Relaxed surfaces of NiBaGd2O5 (Immm)

Miller indices refer to the conventional cell with roughly a = 3.8 Å, b = 5.8 Å, c = 11.5 Å. A slab's termination, or an adsorbate's site, needn't be the most stable one. Unless it was free, the lattice is the bulk crystal's, which may come from another functional.

A (110) slab (8 Ba, 16 Gd, 8 Ni and 40 O atoms), relaxed in r2SCAN with the first 24 atoms held:
72
Lattice="6.6987 0 0 -0.5069 11.8808 0 0 0 28.5108" pbc="T T F"
Gd 2.522 0.319 12.667
Gd 1.648 3.851 12.667
O 3.633 5.055 12.667
Gd 5.618 6.259 12.667
Gd 4.744 9.792 12.667
O 0.03 10.996 12.667
O 3.338 2.293 13.491
O 6.218 4.04 13.491
O -0.264 8.233 13.491
O 2.616 9.98 13.491
Ba 5.971 1.2 14.255
Ni 4.17 4.17 14.255
Ba 2.368 7.14 14.255
Ni 0.567 10.11 14.255
O 1.905 0.107 15.02
O 2.121 4.3 15.02
O 5.001 6.047 15.02
O 5.217 10.241 15.02
Gd 2.721 2.081 15.844
O 4.706 3.285 15.844
Gd -0.007 4.489 15.844
Gd 5.817 8.021 15.844
O 1.104 9.225 15.844
Gd 3.089 10.429 15.844
Ba 0.574 9.985 8.199
Ni 5.435 2.184 8.313
O -0.28 7.661 8.648
O -0.037 3.474 8.735
O 3.04 9.647 8.717
O 3.722 1.691 8.758
O 6.388 0.628 9.01
Gd 0.526 5.694 9.439
O 2.441 6.833 9.453
Gd 4.392 7.941 9.523
Gd 1.591 2.07 9.553
Gd 3.777 11.482 9.599
O 5.492 9.942 10.364
O 1.585 11.648 10.354
O 2.32 3.957 10.45
O 5.178 5.751 10.452
Ni 3.07 5.846 10.994
Ni -0.41 11.82 10.952
Ba 4.858 3.148 11.135
Ba 1.33 8.769 11.249
O 4.686 0.101 11.82
O 0.84 1.816 11.751
O 1.051 6.056 11.828
O 3.903 7.837 11.851
O 4.435 0.505 16.734
O 0.541 2.223 16.674
O 0.75 6.541 16.739
O 3.689 8.295 16.744
Ba -0.176 11.342 17.184
Ni 5.223 2.403 17.487
Ni 1.617 8.399 17.506
O 3.093 2.435 18.12
O 6.052 4.236 18.091
Ba 3.59 5.217 18.103
O -0.371 8.843 18.117
O 2.366 10.329 18.18
Gd 3.684 0.39 18.97
Gd 0.983 2.749 18.972
Gd 0.299 6.176 18.971
Gd 4.191 8.668 18.959
O 5.665 1.551 19.258
O 2.088 7.684 19.314
O 1.648 4.614 19.679
O 5.052 6.827 19.675
O 1.553 0.492 19.936
O 4.774 10.712 20.017
Ni 6.47 0.207 20.275
Ba 0.831 9.537 20.293

A (112) slab (8 Ba, 16 Gd, 8 Ni and 40 O atoms), relaxed in r2SCAN:
72
Lattice="8.5815 0 0 0.3957 10.6059 0 0 0 26.9148" pbc="T T F"
O 7.888 10.276 7.97
O 2.053 10.552 8.318
O 5.781 5.364 8.402
Ba 8.486 1.77 8.484
Gd 0.68 8.912 9.025
O 1.31 6.534 9.052
Gd 4.831 3.601 9.22
O 5.381 1.437 9.273
Ba 4.286 7.36 9.269
Ni 6.631 10.188 9.347
O 2.639 2.794 9.421
Ni 2.053 4.822 9.429
Gd 3.233 0.537 9.618
Gd 7.611 5.737 9.613
O 7.181 7.869 9.619
O 5.118 9.573 10.436
O 0.587 4.25 10.479
O 3.546 4.957 10.731
O 2.271 9.054 10.716
O 6.346 3.856 10.773
O 8.008 10.193 10.851
O 2.836 0.909 11.839
Gd 2.166 3.095 11.799
Gd 6.746 8.398 11.812
O 7.362 6.159 11.928
Ni 8.011 4.079 12.033
Ni 3.919 9.378 11.975
Ba 5.908 1.492 12.061
Ba 1.679 6.835 12.115
O 4.593 7.345 12.197
O 0.117 2.064 12.299
Gd 1.127 10.445 12.31
Gd 5.196 5.122 12.387
O 3.88 3.361 13.382
O 8.428 8.604 13.424
O 2.708 9.156 13.437
O 6.768 3.831 13.478
O 1.047 4.383 13.491
O 5.596 9.626 13.533
Gd 4.28 7.865 14.528
O 0.381 0.317 14.616
Gd 8.348 2.542 14.604
O 4.882 5.642 14.718
Ba 7.796 6.152 14.8
Ba 3.172 0.889 14.853
Ni 5.556 3.609 14.94
Ni 1.465 8.908 14.882
O 2.113 6.828 14.987
O 6.243 1.473 15.076
Gd 2.73 4.589 15.102
Gd 7.31 9.892 15.115
O 1.468 2.794 16.064
O 3.129 9.131 16.142
O 7.205 3.933 16.199
O 5.929 8.03 16.184
O 8.889 8.737 16.435
O 4.358 3.414 16.479
Gd 5.847 1.844 17.297
O 2.294 5.118 17.295
Gd 1.864 7.25 17.302
Ni 7.422 8.165 17.486
O 6.836 10.193 17.494
O 3.699 0.945 17.642
Ni 2.845 2.799 17.568
Ba 5.189 5.627 17.646
Gd 4.644 9.386 17.695
Gd 0.214 4.075 17.89
O 8.165 6.453 17.862
Ba 0.594 0.611 18.431
O 3.694 7.624 18.512
O 7.423 2.435 18.597
O 1.588 2.711 18.945

A (015) slab (10 Ba, 20 Gd, 10 Ni and 50 O atoms), relaxed in r2SCAN:
90
Lattice="7.5853 0 0 1.8963 15.6391 0 0 0 26.4832" pbc="T T F"
Ba 3.648 12.826 8.098
O 1.901 8.161 8.165
O 5.77 8.256 8.324
O 3.774 15.544 8.738
O 5.192 11.088 8.923
O 5.676 0.331 8.963
Gd 7.701 9.241 8.965
O 2.051 10.875 8.981
O 3.851 4.688 9.125
O 7.574 4.711 9.13
Gd 1.935 6.201 9.073
Gd 5.718 6.232 9.106
Gd 3.786 9.277 9.055
Ni 5.686 15.581 9.127
Ni 9.452 15.581 9.127
Ba 1.892 2.839 10.036
Ba 5.681 2.835 10.016
O 1.932 13.794 10.053
O 5.64 13.833 10.108
O 3.754 7.259 10.214
O 7.709 7.31 10.22
O 3.682 0.814 10.925
O 7.654 0.765 10.951
Gd 5.661 11.673 11.011
O 7.53 10.143 11.075
Gd 1.871 11.65 11.051
Gd 7.575 14.744 11.057
Gd 3.777 14.794 11.137
O 1.915 5.315 11.182
Ni 3.816 5.409 11.192
Ni 7.608 5.401 11.175
O 5.72 5.572 11.251
O 3.814 10.028 11.254
O 7.549 3.5 12.144
O 3.762 12.732 12.113
O 7.605 12.752 12.147
O 3.851 3.51 12.183
Ba 1.941 8.141 12.22
Ba 5.72 8.194 12.185
Gd 3.791 1.466 13.136
Gd 7.568 1.455 13.147
O 7.535 15.635 13.123
O 1.884 10.763 13.223
Ni 3.793 10.833 13.242
Ni 7.585 10.833 13.242
O 3.81 15.591 13.226
Gd 1.898 4.561 13.347
Gd 5.707 4.572 13.337
O 3.775 6.075 13.257
O 5.701 10.903 13.261
O 7.635 6.031 13.361
O 1.838 2.517 14.3
O 5.726 2.527 14.339
O 7.566 8.914 14.336
Ba 1.866 13.472 14.298
Ba 5.644 13.525 14.263
O 3.824 8.934 14.37
O 7.555 0.455 15.232
O 3.772 11.639 15.229
Ni 1.873 0.618 15.291
Ni 5.666 0.626 15.308
O 3.774 0.712 15.301
Gd 3.808 6.872 15.346
Gd 7.595 6.922 15.426
Gd 5.715 10.016 15.432
O 7.64 11.524 15.409
O 5.62 5.262 15.532
Gd 1.924 9.993 15.472
O 2.007 5.213 15.559
O 3.832 14.407 16.27
O 7.462 14.356 16.263
Ba 3.797 3.188 16.447
O 1.946 7.833 16.375
O 5.653 7.872 16.43
Ba 7.594 3.192 16.467
O 1.838 1.339 17.359
O 5.701 1.316 17.354
Ni 1.899 6.085 17.356
Ni 5.719 6.085 17.356
Gd 3.799 12.39 17.428
Gd 9.453 15.434 17.377
Gd 5.65 15.465 17.41
O 7.599 5.696 17.52
O 5.535 10.792 17.503
Gd 7.47 12.425 17.518
O 2.393 10.578 17.561
O 3.811 6.122 17.745
O 1.816 13.41 18.159
O 5.684 13.505 18.318
Ba 3.937 8.84 18.385

A (010) slab (8 Ba, 16 Gd, 8 Ni and 40 O atoms), relaxed in r2SCAN:
72
Lattice="7.5853 0 0 3.7927 11.4553 0 0 0 27.3337" pbc="T T F"
O 3.797 3.278 8.427
O 7.59 3.278 8.428
O 3.788 8.178 8.428
O 7.581 8.178 8.427
O 1.896 0 9.164
O 5.689 0 9.164
Gd 1.903 2.44 9.189
Gd 5.696 2.44 9.189
Gd 5.682 9.016 9.189
Gd 9.475 9.016 9.189
Ba 3.793 5.728 9.381
Ba 7.585 5.728 9.381
Ni 0 0 9.661
Ni 3.793 0 9.661
O 3.784 1.568 10.809
O 7.577 1.568 10.809
O 1.899 4.084 10.754
O 5.692 4.084 10.755
O 5.686 7.372 10.755
O 9.479 7.371 10.754
O 3.801 9.887 10.809
O 7.594 9.887 10.809
Gd 3.79 3.384 12.185
Gd 7.582 3.384 12.185
Ni 1.896 5.728 12.166
O 3.793 5.728 12.203
Ni 5.689 5.728 12.166
O 7.585 5.728 12.203
Gd 3.796 8.071 12.185
Gd 7.588 8.071 12.185
Ba 1.896 0 12.301
Ba 5.689 0 12.301
O 1.897 4.008 13.539
O 5.69 4.008 13.54
O 5.688 7.447 13.54
O 9.481 7.447 13.539
O 3.792 1.719 13.794
O 7.584 1.719 13.794
O 3.794 9.736 13.794
O 7.586 9.736 13.794
Ba 3.793 5.728 15.032
Ba 7.585 5.728 15.032
O 1.896 0 15.131
O 5.689 0 15.131
Gd 1.899 2.344 15.148
Gd 5.692 2.344 15.148
Gd 5.686 9.112 15.148
Gd 9.479 9.112 15.148
Ni 0 0 15.168
Ni 3.793 0 15.168
O 1.904 4.159 16.525
O 5.697 4.159 16.525
O 5.681 7.296 16.525
O 9.474 7.296 16.525
O 3.79 1.644 16.579
O 7.583 1.644 16.579
O 3.795 9.812 16.579
O 7.588 9.811 16.579
Ni 1.896 5.728 17.672
Ni 5.689 5.728 17.672
Ba 1.896 0 17.953
Ba 5.689 0 17.953
Gd 3.786 3.288 18.145
Gd 7.579 3.288 18.145
Gd 3.799 8.167 18.145
Gd 7.592 8.167 18.145
O 3.793 5.728 18.17
O 7.585 5.728 18.17
O 1.892 2.45 18.906
O 5.685 2.45 18.906
O 5.693 9.005 18.906
O 9.486 9.005 18.906

A (013) slab (8 Ba, 16 Gd, 8 Ni and 40 O atoms), relaxed in r2SCAN with the first 28 atoms held:
72
Lattice="7.5853 0 0 1.8963 10.4425 0 0 0 27.9314" pbc="T T F"
Gd 3.793 0.565 11.705
Gd 7.585 0.565 11.705
Ba 1.896 7.301 12.049
Ba 5.689 7.301 12.049
Gd 1.896 3.594 12.394
Gd 5.689 3.594 12.394
O 3.793 5.115 12.63
O 7.585 5.115 12.63
O 1.896 1.387 13.006
O 5.689 1.387 13.006
O 1.896 9.735 13.646
Ni 3.793 9.735 13.646
O 5.689 9.735 13.646
Ni 7.585 9.735 13.646
O 3.793 7.639 14.286
O 7.585 7.639 14.286
O 1.896 3.912 14.662
O 5.689 3.912 14.662
Gd 3.793 5.433 14.897
Gd 7.585 5.433 14.897
Ba 3.793 1.726 15.242
Ba 7.585 1.726 15.242
Gd 1.896 8.461 15.587
Gd 5.689 8.461 15.587
O 3.793 9.982 15.823
O 7.585 9.982 15.823
O 1.896 6.255 16.199
O 5.689 6.255 16.199
O 1.894 8.228 8.211
O 5.687 8.228 8.211
O 3.793 4.607 8.326
O 7.585 4.607 8.326
Gd 1.897 6.082 8.577
Gd 5.689 6.082 8.577
Ba 1.898 2.546 8.997
Ba 5.691 2.546 8.997
Gd 3.79 9.104 9.172
Gd 7.582 9.104 9.172
O 3.793 0.397 9.416
O 7.585 0.397 9.416
O 3.79 6.92 9.925
O 7.583 6.92 9.925
O 1.896 4.866 10.479
Ni 3.792 4.893 10.49
O 5.689 4.866 10.479
Ni 7.585 4.893 10.49
O 3.794 2.802 11.098
O 7.587 2.802 11.098
O 3.79 9.482 11.436
O 7.583 9.482 11.436
O 3.793 4.123 16.818
O 7.586 4.123 16.818
Ni 1.897 4.171 16.833
Ni 5.689 4.171 16.833
O 1.9 2.116 17.42
O 5.693 2.116 17.42
O 1.895 8.727 17.86
O 5.688 8.727 17.86
Gd 3.795 10.351 18.083
Gd 7.588 10.351 18.083
Ba 3.792 6.551 18.463
Ba 7.585 6.551 18.463
Gd 3.79 2.947 18.725
Gd 7.583 2.947 18.725
O 1.896 4.41 18.986
O 5.689 4.41 18.986
O 3.793 0.712 19.199
O 7.586 0.712 19.199
Ni 1.896 9.23 19.838
Ni 5.688 9.23 19.838
O 3.794 8.822 19.935
O 7.587 8.822 19.935

A (011) slab (4 Ba, 8 Gd, 4 Ni and 20 O atoms), relaxed in r2SCAN:
36
Lattice="6.6987 0 0 -2.1473 7.2751 0 0 0 26.1789" pbc="T T F"
Ba -0.73 5.835 8.166
O 4.599 3.503 8.532
O 3.509 6.869 8.562
Gd 4.336 1.359 9.331
Gd 3.051 4.852 9.559
O 2.276 0.521 9.868
O 0.897 4.349 9.905
Ni -1.047 3.659 10.488
O -1.604 5.477 10.516
O 6.061 1.797 10.631
Ni 4.451 7.253 10.578
O 3.56 3.079 11.057
O 2.611 6.573 11.2
Gd 1.439 2.382 11.501
Gd 0.426 6.073 11.559
O 0.922 0.27 12.415
O -0.158 3.916 12.477
Ba 4.848 1.472 13.064
Ba 3.873 5.057 13.115
O 2.18 2.613 13.702
O 1.101 6.258 13.764
Gd 1.596 0.456 14.62
Gd 0.583 4.146 14.678
O 3.963 7.23 14.979
O 5.161 3.45 15.122
O 2.66 4.732 15.548
Ni 2.123 6.55 15.601
O 3.627 1.052 15.663
Ni 3.069 2.87 15.691
O 1.125 2.18 16.274
O -0.254 6.007 16.311
Gd 5.67 1.676 16.62
Gd 4.385 5.17 16.847
O 4.122 3.026 17.647
O 3.065 6.935 17.617
Ba 2.752 0.694 18.013

A (101) slab (4 Ba, 8 Gd, 4 Ni and 20 O atoms), relaxed in r2SCAN with the first 15 atoms held:
36
Lattice="5.821 0 0 -2.9105 6.0334 0 0 0 29.4722" pbc="T T F"
O 1.509 2.05 12.042
O 4.312 2.05 12.042
Ni 2.911 3.649 12.571
O -1.509 5.248 13.1
O 1.509 5.248 13.1
Gd 2.911 0.849 13.642
Ba 0 3.053 14.371
O 2.911 3.053 14.371
Gd 2.911 5.257 15.101
O 1.509 0.858 15.642
O 4.312 0.858 15.642
Ni 2.911 2.457 16.171
O -1.509 4.056 16.701
O 1.509 4.056 16.701
Gd 0 5.691 17.242
Gd 0 1.772 8.182
O -1.493 3.229 8.664
O 1.493 3.229 8.664
Ni 2.911 4.736 8.95
O 1.315 0.416 9.456
O 4.506 0.416 9.456
Gd 2.911 2.013 10.058
Ba 0 4.38 10.641
O 2.911 4.276 10.786
Gd 0 0.421 11.536
Ba 0 1.858 17.877
O 2.911 1.824 18.003
Gd 2.911 4.009 18.706
O -1.432 5.706 19.216
O 1.432 5.706 19.216
Ni 2.911 1.393 19.957
O 1.445 2.842 20.183
O 4.376 2.842 20.183
Gd 0 4.577 20.572
Ba 0 0.942 21.304
O 2.911 0.361 21.715

A (101) slab (8 Ba, 16 Gd, 8 Ni and 40 O atoms), relaxed in r2SCAN:
72
Lattice="5.821 0 0 0 12.0668 0 0 0 30.2019" pbc="T T F"
O 0 0.962 7.777
Ba 2.911 0.422 8.245
Gd 0 2.832 8.875
Gd 2.911 8.844 8.9
O 1.499 10.468 9.281
O 4.322 10.468 9.281
O 1.531 4.39 9.367
O 4.29 4.39 9.367
Ni 2.911 5.777 9.618
Ni 0 12.038 9.553
O 1.568 7.67 10.2
O 4.253 7.67 10.2
O 1.409 1.563 10.258
O 4.412 1.563 10.258
Gd 0 9.31 10.717
Gd 2.911 3.208 10.859
Ba 0 5.609 11.186
O 0 11.482 11.447
O 2.911 5.485 11.501
Ba 2.911 11.421 11.716
Gd 0 1.582 12.247
Gd 2.911 7.635 12.26
O 1.388 9.276 12.747
O 4.433 9.276 12.747
O 1.513 3.23 12.818
O 4.308 3.23 12.818
Ni 2.911 4.863 13.304
Ni 0 10.853 13.273
O 1.396 0.398 13.826
O 4.425 0.398 13.826
O 1.526 6.442 13.844
O 4.295 6.442 13.844
Gd 0 8.075 14.349
Gd 2.911 2.049 14.401
Ba 0 4.309 14.903
O 2.911 4.257 15.112
O 0 10.267 15.089
Ba 2.911 10.215 15.298
Gd 0 0.409 15.8
Gd 2.911 6.449 15.852
O 1.514 2.059 16.375
O 4.307 2.059 16.375
O 1.385 8.082 16.357
O 4.436 8.082 16.357
Ni 2.911 3.671 16.927
Ni 0 9.661 16.897
O 1.398 11.294 17.383
O 4.423 11.294 17.383
O 1.522 5.249 17.454
O 4.299 5.249 17.454
Gd 0 6.889 17.941
Gd 2.911 0.875 17.954
Ba 0 3.103 18.485
O 0 9.039 18.7
O 2.911 3.043 18.754
Ba 2.911 8.916 19.015
Gd 0 11.316 19.342
Gd 2.911 5.214 19.484
O 1.502 0.894 19.943
O 4.319 0.894 19.943
O 1.343 6.854 20.001
O 4.478 6.854 20.001
Ni 2.911 2.486 20.648
Ni 0 8.747 20.583
O 1.38 10.135 20.834
O 4.441 10.135 20.834
O 1.412 4.056 20.92
O 4.409 4.056 20.92
Gd 0 5.68 21.301
Gd 2.911 11.692 21.326
Ba 0 2.035 21.956
O 2.911 1.495 22.424
